Relaxed surfaces of Ni3Fe7 (P4/mmm)

Miller indices refer to the conventional cell with roughly a = 2.5 Å, c = 17.9 Å. A slab's termination, or an adsorbate's site, needn't be the most stable one. Unless it was free, the lattice is the bulk crystal's, which may come from another functional.

A (105) slab (42 Fe and 18 Ni atoms, net moment 132.6 μB), relaxed in r2SCAN:
60
Lattice="2.4949 0 0 0 22.2557 0 0 0 24.6248" pbc="T T F"
Fe 1.247 9.949 7.046
Fe 1.247 5.671 7.052
Ni 0 7.793 7.114
Fe 1.247 14.643 7.144
Fe 1.247 18.928 7.101
Fe 1.247 1.342 7.188
Ni 0 3.504 7.215
Fe 0 12.262 7.195
Ni 0 16.782 7.203
Fe 0 21.233 7.23
Ni 0 6.259 9.094
Fe 1.247 8.453 9.114
Ni 0 1.943 9.22
Fe 1.247 4.114 9.223
Fe 0 10.767 9.2
Ni 0 15.242 9.181
Fe 1.247 17.427 9.2
Fe 1.247 13.1 9.268
Fe 0 19.726 9.254
Fe 1.247 22.05 9.304
Fe 1.247 7.057 11.149
Ni 0 4.899 11.224
Fe 0 9.371 11.248
Fe 1.247 16.017 11.239
Ni 0 0.541 11.311
Fe 1.247 2.713 11.293
Fe 1.247 11.685 11.334
Ni 0 13.855 11.275
Fe 0 18.33 11.338
Fe 1.247 20.63 11.39
Fe 1.247 5.703 13.234
Fe 1.247 1.364 13.332
Ni 0 3.536 13.314
Fe 0 8.002 13.287
Fe 1.247 14.647 13.291
Fe 1.247 10.315 13.386
Ni 0 12.477 13.35
Fe 0 16.961 13.376
Ni 0 21.434 13.401
Fe 1.247 19.275 13.475
Fe 1.247 4.283 15.321
Ni 0 2.134 15.405
Fe 0 6.607 15.371
Fe 1.247 8.906 15.424
Ni 0 11.09 15.443
Fe 1.247 13.232 15.357
Fe 0 15.566 15.425
Fe 1.247 22.219 15.402
Fe 1.247 17.879 15.511
Ni 0 20.074 15.531
Ni 0 0.572 17.41
Fe 1.247 2.735 17.437
Fe 0 5.099 17.394
Ni 0 9.55 17.422
Fe 0 14.071 17.43
Fe 1.247 7.404 17.524
Fe 1.247 11.689 17.481
Ni 0 18.539 17.51
Fe 1.247 16.383 17.579
Fe 1.247 20.661 17.573

A (001) slab (7 Fe and 3 Ni atoms, net moment 21.8 μB), relaxed in r2SCAN with the first 4 atoms held:
10
Lattice="2.4949 0 0 0 2.4949 0 0 0 30.624" pbc="T T F"
Ni 0 0 12.399
Fe 1.247 1.247 14.168
Fe 0 0 16.115
Fe 1.247 1.247 18.066
Fe 1.247 1.247 7.077
Ni 0 0 8.831
Fe 1.247 1.247 10.62
Ni 0 0 19.836
Fe 1.247 1.247 21.616
Fe 0 0 23.524

A (106) slab (42 Fe and 18 Ni atoms, net moment 132.6 μB), relaxed in r2SCAN with the first 22 atoms held:
60
Lattice="2.4949 0 0 0 23.7442 0 0 0 25.5005" pbc="T T F"
Fe 1.247 5.976 10.684
Fe 0 8.274 10.943
Fe 1.247 10.575 11.205
Ni 0 12.734 11.352
Fe 1.247 14.893 11.498
Fe 0 17.194 11.76
Fe 1.247 19.492 12.019
Ni 0 21.652 12.166
Fe 1.247 0.075 12.32
Ni 0 2.244 12.474
Fe 1.247 4.403 12.621
Fe 0 6.701 12.88
Fe 1.247 9.002 13.142
Ni 0 11.161 13.288
Fe 1.247 13.32 13.435
Fe 0 15.621 13.697
Fe 1.247 17.919 13.956
Ni 0 20.079 14.103
Fe 1.247 22.247 14.257
Ni 0 0.671 14.41
Fe 1.247 2.83 14.557
Fe 0 5.128 14.817
Fe 0 11.689 7.212
Fe 1.247 13.915 7.303
Ni 0 16.029 7.54
Fe 1.247 18.169 7.609
Fe 0 20.455 7.952
Fe 1.247 22.805 8.121
Ni 0 1.21 8.342
Fe 1.247 3.383 8.407
Ni 0 5.49 8.641
Fe 1.247 7.622 8.701
Fe 0 9.82 8.993
Fe 1.247 12.138 9.295
Ni 0 14.293 9.382
Fe 1.247 16.478 9.574
Fe 0 18.775 9.82
Fe 1.247 21.088 10.09
Ni 0 23.233 10.198
Fe 1.247 1.652 10.398
Ni 0 3.802 10.497
Fe 1.247 7.425 15.068
Ni 0 9.599 15.254
Fe 1.247 11.74 15.361
Fe 0 14.059 15.632
Fe 1.247 16.352 15.887
Ni 0 18.522 16.081
Fe 1.247 20.678 16.17
Ni 0 22.872 16.343
Fe 1.247 1.303 16.54
Fe 0 3.524 16.759
Fe 1.247 5.775 17.027
Ni 0 7.917 17.108
Fe 1.247 10.037 17.339
Fe 0 12.404 17.499
Fe 1.247 14.68 17.849
Ni 0 16.824 17.932
Fe 1.247 18.926 18.172
Ni 0 21.084 18.211
Fe 1.247 23.206 18.353

A (104) slab (35 Fe and 15 Ni atoms, net moment 110.5 μB), relaxed in r2SCAN with the first 18 atoms held:
50
Lattice="2.4949 0 0 0 20.9594 0 0 0 24.9398" pbc="T T F"
Ni 0 9.669 10.534
Fe 1.247 7.51 10.784
Ni 0 5.351 11.033
Fe 1.247 3.201 11.288
Fe 0 0.895 11.458
Fe 1.247 19.544 11.626
Ni 0 17.396 11.881
Fe 1.247 15.247 12.136
Fe 0 12.937 12.304
Fe 1.247 10.631 12.473
Ni 0 8.481 12.728
Fe 1.247 6.322 12.978
Ni 0 4.163 13.227
Fe 1.247 2.013 13.482
Fe 0 20.667 13.652
Fe 1.247 18.356 13.82
Ni 0 16.208 14.075
Fe 1.247 14.059 14.33
Fe 0 3.281 7.233
Fe 1.247 1.021 7.268
Ni 0 19.849 7.539
Fe 1.247 17.729 7.701
Fe 0 15.37 7.98
Fe 1.247 13.063 8.066
Ni 0 10.934 8.376
Fe 1.247 8.82 8.57
Ni 0 6.645 8.839
Fe 1.247 4.512 9.075
Fe 0 2.113 9.301
Fe 1.247 20.738 9.451
Ni 0 18.559 9.665
Fe 1.247 16.436 9.956
Fe 0 14.11 10.119
Fe 1.247 11.815 10.29
Fe 0 11.761 14.495
Fe 1.247 9.436 14.657
Ni 0 7.306 14.948
Fe 1.247 5.141 15.146
Ni 0 2.999 15.451
Fe 1.247 0.806 15.655
Fe 0 19.378 15.831
Fe 1.247 17.099 16.066
Ni 0 14.956 16.233
Fe 1.247 12.815 16.54
Fe 0 10.48 16.632
Fe 1.247 8.121 16.902
Ni 0 5.965 17.088
Fe 1.247 3.815 17.411
Ni 0 1.695 17.57
Fe 1.247 20.48 17.679

A (106) slab (42 Fe and 18 Ni atoms, net moment 132.6 μB), relaxed in r2SCAN with the first 22 atoms held:
60
Lattice="2.4949 0 0 0 23.7442 0 0 0 25.4976" pbc="T T F"
Fe 0 6.701 10.681
Fe 1.247 9.002 10.943
Ni 0 11.161 11.09
Fe 1.247 13.32 11.236
Fe 0 15.621 11.498
Fe 1.247 17.919 11.757
Ni 0 20.079 11.904
Fe 1.247 22.247 12.058
Ni 0 0.671 12.212
Fe 1.247 2.83 12.359
Fe 0 5.128 12.618
Fe 1.247 7.429 12.88
Ni 0 9.588 13.026
Fe 1.247 11.747 13.172
Fe 0 14.048 13.435
Fe 1.247 16.346 13.694
Ni 0 18.506 13.841
Fe 1.247 20.674 13.994
Ni 0 22.842 14.148
Fe 1.247 1.257 14.295
Fe 0 3.555 14.554
Fe 1.247 5.856 14.817
Fe 1.247 12.356 7.148
Ni 0 14.459 7.29
Fe 1.247 16.587 7.342
Fe 0 18.869 7.692
Fe 1.247 21.23 7.856
Fe 1.247 1.805 8.145
Ni 0 23.378 8.078
Ni 0 3.91 8.383
Fe 1.247 6.052 8.471
Fe 0 8.297 8.737
Fe 1.247 10.516 8.962
Ni 0 12.695 9.158
Fe 1.247 14.896 9.319
Fe 0 17.197 9.557
Fe 1.247 19.513 9.829
Ni 0 21.656 9.934
Fe 1.247 0.076 10.134
Ni 0 2.227 10.237
Fe 1.247 4.401 10.428
Ni 0 8.027 14.994
Fe 1.247 10.166 15.098
Fe 0 12.482 15.369
Fe 1.247 14.773 15.623
Ni 0 16.943 15.819
Fe 1.247 19.093 15.917
Ni 0 21.267 16.12
Fe 1.247 23.427 16.207
Fe 0 1.999 16.503
Fe 1.247 4.2 16.797
Ni 0 6.334 16.854
Fe 1.247 8.457 17.077
Fe 0 10.825 17.237
Fe 1.247 13.091 17.587
Ni 0 15.232 17.667
Fe 1.247 17.332 17.911
Ni 0 19.499 17.968
Fe 1.247 21.632 18.192
Fe 0 0.113 18.277

A (104) slab (35 Fe and 15 Ni atoms, net moment 110.5 μB), relaxed in r2SCAN with the first 19 atoms held:
50
Lattice="2.4949 0 0 0 20.9594 0 0 0 24.942" pbc="T T F"
Fe 1.247 7.51 10.616
Ni 0 5.351 10.866
Fe 1.247 3.201 11.12
Fe 0 0.895 11.29
Fe 1.247 19.544 11.458
Ni 0 17.396 11.713
Fe 1.247 15.247 11.968
Fe 0 12.937 12.136
Fe 1.247 10.631 12.306
Ni 0 8.481 12.561
Fe 1.247 6.322 12.81
Ni 0 4.163 13.059
Fe 1.247 2.013 13.314
Fe 0 20.667 13.484
Fe 1.247 18.356 13.652
Ni 0 16.208 13.907
Fe 1.247 14.059 14.162
Fe 0 11.749 14.33
Fe 1.247 9.443 14.5
Fe 1.247 1.09 7.264
Ni 0 19.875 7.378
Fe 1.247 17.744 7.541
Fe 0 15.38 7.817
Fe 1.247 13.062 7.909
Ni 0 10.929 8.198
Fe 1.247 8.812 8.364
Ni 0 6.649 8.695
Fe 1.247 4.481 8.879
Fe 0 2.196 9.112
Fe 1.247 20.766 9.285
Ni 0 18.576 9.499
Fe 1.247 16.447 9.788
Fe 0 14.112 9.955
Fe 1.247 11.804 10.119
Ni 0 9.638 10.334
Ni 0 7.315 14.78
Fe 1.247 5.153 14.977
Ni 0 3.016 15.281
Fe 1.247 0.836 15.494
Fe 0 19.463 15.637
Fe 1.247 17.071 15.867
Ni 0 14.956 16.09
Fe 1.247 12.816 16.37
Fe 0 10.482 16.478
Fe 1.247 8.13 16.74
Ni 0 5.98 16.921
Fe 1.247 3.835 17.248
Ni 0 1.727 17.408
Fe 0 18.303 17.708
Fe 1.247 20.554 17.676

A (107) slab (42 Fe and 18 Ni atoms, net moment 132.8 μB), relaxed in r2SCAN:
60
Lattice="2.4949 0 0 0 25.3911 0 0 0 24.6899" pbc="T T F"
Fe 0 10.973 7.219
Fe 1.247 23.763 7.299
Ni 0 0.469 7.629
Fe 1.247 13.171 7.552
Fe 1.247 2.602 7.804
Ni 0 15.265 7.951
Fe 1.247 17.386 8.141
Ni 0 4.682 8.158
Fe 1.247 6.806 8.299
Fe 0 19.588 8.486
Fe 0 8.97 8.811
Fe 1.247 21.781 8.899
Ni 0 23.933 9.339
Fe 1.247 11.244 9.352
Fe 1.247 0.7 9.702
Ni 0 13.395 9.661
Ni 0 2.852 9.925
Fe 1.247 15.546 10.012
Fe 1.247 5.01 10.209
Fe 0 17.806 10.365
Fe 0 7.268 10.58
Fe 1.247 20.086 10.735
Fe 1.247 9.514 11.109
Ni 0 22.206 11.076
Ni 0 11.664 11.452
Fe 1.247 24.367 11.491
Ni 0 1.148 11.812
Fe 1.247 13.797 11.821
Fe 1.247 3.277 12.08
Fe 0 16.059 12.253
Fe 0 5.55 12.437
Fe 1.247 18.333 12.61
Fe 1.247 7.813 12.869
Ni 0 20.461 12.878
Ni 0 9.946 13.238
Fe 1.247 22.634 13.199
Fe 1.247 12.096 13.58
Ni 0 24.795 13.614
Fe 1.247 1.524 13.955
Fe 0 14.342 14.11
Fe 0 3.804 14.325
Fe 1.247 16.6 14.481
Fe 1.247 6.064 14.678
Ni 0 18.758 14.765
Ni 0 8.215 15.029
Fe 1.247 20.91 14.988
Fe 1.247 10.366 15.338
Ni 0 23.068 15.351
Fe 1.247 25.22 15.791
Fe 0 12.64 15.879
Fe 0 2.022 16.204
Fe 1.247 14.803 16.391
Fe 1.247 4.224 16.549
Ni 0 16.928 16.532
Ni 0 6.345 16.739
Fe 1.247 19.008 16.886
Fe 1.247 8.439 17.138
Ni 0 21.141 17.061
Fe 1.247 23.238 17.391
Fe 0 10.637 17.471

A (103) slab (35 Fe and 15 Ni atoms, net moment 110.6 μB), relaxed in r2SCAN:
50
Lattice="2.4949 0 0 0 19.8929 0 0 0 25.3389" pbc="T T F"
Fe 0 1.576 7.281
Fe 1.247 11.522 7.294
Ni 0 9.374 7.641
Fe 1.247 19.213 7.577
Fe 1.247 7.275 8.024
Ni 0 17.088 8.035
Fe 1.247 14.971 8.401
Ni 0 5.142 8.515
Fe 1.247 3.032 8.959
Fe 0 12.798 9.013
Fe 0 0.668 9.464
Fe 1.247 10.466 9.455
Fe 1.247 18.234 9.822
Ni 0 8.31 9.88
Ni 0 16.062 10.27
Fe 1.247 6.194 10.37
Ni 0 4.073 10.813
Fe 1.247 14.029 10.882
Fe 1.247 1.981 11.32
Fe 0 11.775 11.351
Fe 1.247 9.484 11.725
Fe 0 19.577 11.716
Fe 1.247 17.282 12.089
Ni 0 7.372 12.201
Fe 1.247 5.253 12.669
Ni 0 15.199 12.669
Ni 0 3.134 13.138
Fe 1.247 13.117 13.25
Fe 1.247 1.022 13.614
Fe 0 10.821 13.623
Fe 1.247 8.525 14.019
Fe 0 18.623 13.988
Ni 0 6.433 14.526
Fe 1.247 16.37 14.457
Fe 1.247 4.312 14.969
Ni 0 14.337 15.069
Ni 0 2.196 15.459
Fe 1.247 12.164 15.517
Fe 1.247 0.04 15.884
Fe 0 9.838 15.875
Fe 0 17.601 16.326
Fe 1.247 7.473 16.38
Ni 0 5.364 16.824
Fe 1.247 15.428 16.938
Fe 1.247 3.23 17.315
Ni 0 13.31 17.304
Ni 0 1.132 17.698
Fe 1.247 11.185 17.762
Fe 1.247 18.876 18.045
Fe 0 8.93 18.058

A (109) slab (49 Fe and 21 Ni atoms, net moment 155.4 μB), relaxed in r2SCAN:
70
Lattice="2.4949 0 0 0 29.0498 0 0 0 25.9578" pbc="T T F"
Fe 1.247 2.881 7.212
Ni 0 4.913 7.789
Fe 1.247 19.45 7.805
Fe 0 27.651 8.01
Fe 1.247 7.003 8.262
Ni 0 21.474 8.348
Fe 1.247 0.698 8.601
Fe 0 15.205 8.59
Fe 1.247 23.54 8.713
Ni 0 9.021 8.877
Fe 1.247 17.299 9.217
Ni 0 2.784 9.253
Fe 1.247 11.104 9.275
Fe 0 25.619 9.465
Fe 1.247 4.886 9.876
Ni 0 19.396 9.858
Fe 0 13.19 10.045
Fe 1.247 27.827 10.204
Ni 0 6.994 10.39
Fe 1.247 21.512 10.422
Ni 0 0.866 10.802
Fe 1.247 15.398 10.81
Fe 1.247 9.091 10.963
Fe 0 23.712 11.036
Fe 1.247 2.958 11.437
Ni 0 17.489 11.413
Fe 0 11.291 11.594
Fe 1.247 25.891 11.79
Ni 0 5.068 12.015
Fe 1.247 19.569 12.04
Fe 1.247 13.473 12.383
Ni 0 27.975 12.363
Fe 1.247 7.147 12.588
Fe 0 21.761 12.708
Fe 1.247 1.026 12.979
Ni 0 15.551 12.979
Fe 0 9.34 13.25
Fe 1.247 23.954 13.369
Ni 0 3.127 13.595
Fe 1.247 17.629 13.575
Fe 1.247 11.533 13.918
Ni 0 26.033 13.943
Fe 1.247 5.211 14.168
Fe 0 19.81 14.364
Ni 0 13.612 14.545
Fe 1.247 28.144 14.521
Fe 0 7.389 14.921
Fe 1.247 22.011 14.994
Fe 1.247 15.703 15.148
Ni 0 1.186 15.156
Fe 1.247 9.589 15.536
Ni 0 24.108 15.567
Fe 1.247 3.274 15.754
Fe 0 17.911 15.913
Ni 0 11.705 16.1
Fe 1.247 26.216 16.082
Fe 0 5.482 16.492
Fe 1.247 13.802 16.741
Fe 1.247 19.998 16.683
Ni 0 28.318 16.705
Ni 0 22.081 17.081
Fe 1.247 7.561 17.245
Fe 1.247 1.354 17.356
Fe 0 15.897 17.368
Ni 0 9.628 17.61
Fe 1.247 24.099 17.696
Fe 0 3.451 17.948
Fe 1.247 11.651 18.152
Ni 0 26.188 18.168
Fe 1.247 28.22 18.745

A (108) slab (49 Fe and 21 Ni atoms, net moment 155 μB), relaxed in r2SCAN with the first 25 atoms held:
70
Lattice="2.4949 0 0 0 27.1675 0 0 0 26.5091" pbc="T T F"
Fe 0 11.814 11.176
Fe 1.247 3.503 11.37
Fe 0 22.359 11.564
Ni 0 5.627 11.831
Fe 1.247 14.054 11.763
Fe 1.247 24.597 12.148
Ni 0 16.17 12.216
Fe 1.247 7.743 12.284
Ni 0 26.713 12.601
Fe 1.247 18.286 12.669
Fe 0 9.981 12.869
Fe 1.247 1.67 13.062
Fe 0 20.526 13.256
Ni 0 3.794 13.524
Fe 1.247 12.221 13.456
Fe 1.247 22.764 13.84
Ni 0 14.337 13.909
Fe 1.247 5.91 13.977
Ni 0 24.88 14.294
Fe 1.247 16.453 14.361
Fe 0 8.148 14.561
Fe 1.247 27.004 14.755
Fe 0 18.693 14.949
Fe 1.247 10.388 15.149
Ni 0 1.961 15.216
Fe 1.247 3.178 7.17
Ni 0 5.241 7.628
Fe 1.247 7.362 7.973
Fe 0 15.699 7.96
Fe 0 26.109 8.271
Fe 1.247 17.887 8.378
Ni 0 9.405 8.503
Fe 1.247 1.075 8.705
Fe 1.247 11.505 8.861
Ni 0 19.947 8.897
Ni 0 3.193 9.212
Fe 1.247 22.045 9.242
Fe 0 13.624 9.465
Fe 1.247 5.335 9.708
Fe 0 24.162 9.86
Ni 0 7.46 10.099
Fe 1.247 15.875 10.094
Fe 1.247 26.422 10.446
Ni 0 17.996 10.495
Fe 1.247 9.588 10.592
Ni 0 1.375 10.895
Fe 1.247 20.135 10.978
Fe 1.247 20.921 15.539
Ni 0 12.507 15.607
Fe 1.247 4.054 15.692
Ni 0 23.05 16.021
Fe 1.247 14.63 16.063
Fe 0 6.296 16.272
Fe 1.247 25.179 16.419
Fe 0 16.899 16.649
Fe 1.247 8.539 16.822
Ni 0 0.154 16.906
Ni 0 10.698 17.296
Fe 1.247 19.024 17.272
Fe 1.247 2.267 17.426
Ni 0 21.124 17.629
Fe 1.247 12.826 17.79
Fe 0 4.422 17.973
Fe 1.247 23.174 18.148
Fe 0 14.97 18.247
Ni 0 25.296 18.501
Fe 1.247 6.606 18.551
Fe 1.247 0.203 18.946
Ni 0 8.696 18.895
Fe 1.247 10.744 19.341

A (101) slab (35 Fe and 15 Ni atoms, net moment 110.6 μB), relaxed in r2SCAN with the first 20 atoms held:
50
Lattice="2.4949 0 0 0 18.4311 0 0 0 25.367" pbc="T T F"
Fe 1.247 1.768 10.812
Fe 1.247 5.667 10.812
Fe 1.247 9.216 10.812
Fe 1.247 12.764 10.812
Fe 1.247 16.663 10.812
Ni 0 0 12.06
Fe 0 3.72 12.06
Ni 0 7.436 12.06
Ni 0 10.996 12.06
Fe 0 14.711 12.06
Fe 1.247 1.768 13.307
Fe 1.247 5.667 13.307
Fe 1.247 9.216 13.307
Fe 1.247 12.764 13.307
Fe 1.247 16.663 13.307
Ni 0 0 14.555
Fe 0 3.72 14.555
Ni 0 7.436 14.555
Ni 0 10.996 14.555
Fe 0 14.711 14.555
Ni 0 0 7.11
Ni 0 7.438 7.106
Ni 0 10.993 7.106
Fe 0 3.728 7.199
Fe 0 14.703 7.199
Fe 1.247 9.216 8.233
Fe 1.247 1.755 8.26
Fe 1.247 5.693 8.266
Fe 1.247 12.738 8.266
Fe 1.247 16.676 8.26
Ni 0 0 9.548
Ni 0 7.446 9.547
Ni 0 10.985 9.547
Fe 0 3.722 9.578
Fe 0 14.709 9.578
Fe 1.247 1.742 15.791
Fe 1.247 5.679 15.782
Fe 1.247 9.216 15.815
Fe 1.247 12.752 15.782
Fe 1.247 16.689 15.791
Fe 0 3.713 17.022
Fe 0 14.718 17.022
Ni 0 0 17.138
Ni 0 7.414 17.121
Ni 0 11.017 17.121
Fe 1.247 1.848 18.175
Fe 1.247 5.579 18.17
Fe 1.247 9.216 18.191
Fe 1.247 12.852 18.17
Fe 1.247 16.583 18.175
